Relaxed structures from a DFT study of Si at the Σ17 (410)[001] symmetric tilt grain boundary in fcc Cu

They can include metastable forms and reference structures, such as a clean host or a free molecule. Learned potentials proposed many of the starting structures, and made any amorphous part.

A slab (Cu161Si), relaxed in r2SCAN with the first 27 atoms held:
162
Lattice="5.3635 -7.3714 0 5.3635 7.3714 0 0 0 35.94" pbc="T T F"
Cu 3.577 -2.036 16.774
Cu 7.152 -2.036 16.774
Cu 5.364 5.335 16.774
Cu 1.789 -0.191 17.088
Cu 5.364 -0.191 17.088
Cu 8.94 -0.191 17.088
Cu 5.364 -5.777 17.466
Cu 3.577 1.594 17.466
Cu 7.152 1.594 17.466
Cu 3.577 -4.198 18.611
Cu 7.152 -4.198 18.611
Cu 1.789 -2.352 18.621
Cu 5.364 -2.352 18.621
Cu 8.94 -2.352 18.621
Cu 3.577 -0.542 18.62
Cu 7.152 -0.542 18.62
Cu 5.364 3.173 18.611
Cu 5.364 6.829 18.62
Cu 5.364 -5.769 19.77
Cu 3.577 1.602 19.77
Cu 7.152 1.602 19.77
Cu 1.789 -0.186 20.148
Cu 5.364 -0.186 20.148
Cu 8.94 -0.186 20.148
Cu 3.577 -2.028 20.471
Cu 7.152 -2.028 20.471
Cu 5.364 5.343 20.471
Cu 5.374 -6.651 6.475
Cu 3.586 0.72 6.476
Cu 7.163 0.721 6.473
Cu 1.798 2.409 6.862
Cu 5.374 2.408 6.863
Cu 8.95 2.408 6.861
Cu 5.374 -3.243 7.257
Cu 3.585 4.128 7.257
Cu 7.162 4.128 7.256
Cu 3.587 -1.518 7.618
Cu 7.162 -1.518 7.619
Cu 5.374 5.853 7.618
Cu 1.798 0.188 8.034
Cu 5.375 0.188 8.033
Cu 8.949 0.188 8.034
Cu 5.373 -5.395 8.532
Cu 3.586 1.976 8.532
Cu 7.162 1.976 8.531
Cu 3.586 -3.642 8.948
Cu 7.162 -3.642 8.949
Cu 5.374 3.73 8.948
Cu 1.8 -1.917 9.367
Cu 5.375 -1.917 9.368
Cu 8.951 -1.917 9.368
Cu 3.586 -0.196 9.806
Cu 7.162 -0.197 9.808
Cu 5.374 7.175 9.806
Cu 1.798 1.533 10.247
Cu 5.374 1.533 10.246
Cu 8.949 1.533 10.246
Cu 5.374 -4.103 10.68
Cu 3.587 3.269 10.68
Cu 7.162 3.269 10.68
Cu 3.586 -2.37 11.111
Cu 7.161 -2.371 11.111
Cu 5.374 5.001 11.111
Cu 1.797 -0.637 11.543
Cu 5.372 -0.637 11.545
Cu 8.948 -0.637 11.545
Cu 5.37 -6.272 11.991
Cu 3.583 1.1 11.99
Cu 7.159 1.1 11.992
Cu 3.582 -4.541 12.423
Cu 7.158 -4.541 12.422
Cu 5.371 2.831 12.422
Cu 5.368 -2.813 12.842
Cu 3.582 4.559 12.843
Cu 7.157 4.559 12.844
Cu 3.58 -1.082 13.274
Cu 7.156 -1.081 13.273
Cu 5.369 6.29 13.275
Cu 1.792 0.662 13.716
Cu 5.367 0.662 13.717
Cu 8.943 0.662 13.717
Cu 5.367 -4.96 14.172
Cu 3.579 2.411 14.172
Cu 7.155 2.411 14.173
Cu 3.579 -3.241 14.592
Cu 7.154 -3.24 14.59
Cu 5.366 4.131 14.592
Cu 1.791 -1.538 15.01
Cu 5.367 -1.538 15.007
Cu 8.941 -1.538 15.007
Cu 5.366 -7.164 15.417
Cu 3.578 0.207 15.417
Cu 7.154 0.206 15.415
Cu 1.79 2.018 15.877
Cu 5.365 2.017 15.878
Cu 8.941 2.018 15.879
Cu 5.365 -3.649 16.42
Cu 3.577 3.722 16.42
Cu 7.153 3.723 16.418
Cu 5.365 -3.641 20.821
Cu 3.576 3.731 20.82
Cu 7.151 3.733 20.819
Cu 1.79 2.026 21.352
Cu 5.364 2.025 21.356
Cu 8.941 2.025 21.355
Cu 5.365 -7.158 21.819
Cu 3.576 0.213 21.819
Cu 7.153 0.213 21.824
Cu 1.788 -1.533 22.239
Cu 5.368 -1.531 22.237
Cu 8.939 -1.531 22.236
Cu 7.154 -3.233 22.65
Cu 3.583 -3.233 22.651
Cu 5.36 4.137 22.652
Cu 7.153 2.428 23.049
Cu 5.369 -4.95 23.059
Cu 3.574 2.42 23.061
Cu 1.791 0.675 23.512
Cu 5.362 0.671 23.513
Cu 8.946 0.671 23.514
Cu 3.576 -1.075 23.966
Cu 7.155 -1.076 23.98
Cu 5.37 6.296 23.967
Cu 5.371 -2.807 24.411
Cu 3.577 4.564 24.412
Cu 7.157 4.562 24.403
Cu 3.588 -4.53 24.814
Cu 7.157 -4.525 24.823
Cu 5.362 2.843 24.812
Cu 5.374 -6.255 25.242
Cu 3.576 1.117 25.241
Cu 7.156 1.131 25.212
Cu 1.795 -0.619 25.694
Cu 5.358 -0.63 25.689
Cu 8.956 -0.632 25.689
Cu 3.579 -2.367 26.14
Cu 5.375 5.004 26.14
Cu 7.158 -2.373 26.165
Cu 5.369 -4.093 26.584
Cu 3.584 3.279 26.585
Cu 7.16 3.28 26.562
Cu 1.792 1.589 26.999
Cu 5.373 1.563 26.982
Cu 8.945 1.562 26.98
Cu 7.159 -0.166 27.328
Cu 3.586 -0.175 27.402
Cu 5.366 7.194 27.401
Cu 1.796 -1.964 27.888
Cu 5.347 -1.991 27.915
Cu 8.971 -1.997 27.919
Cu 3.564 -3.686 28.318
Cu 5.394 3.683 28.318
Cu 7.156 -3.676 28.398
Cu 5.335 -5.424 28.69
Cu 3.614 1.951 28.691
Cu 7.162 1.969 28.676
Cu 5.425 0.208 29.086
Cu 8.893 0.204 29.086
Cu 1.793 0.28 29.071
Si 7.16 -1.452 29.348
Cu 3.545 -1.418 29.461
Cu 5.409 5.951 29.461
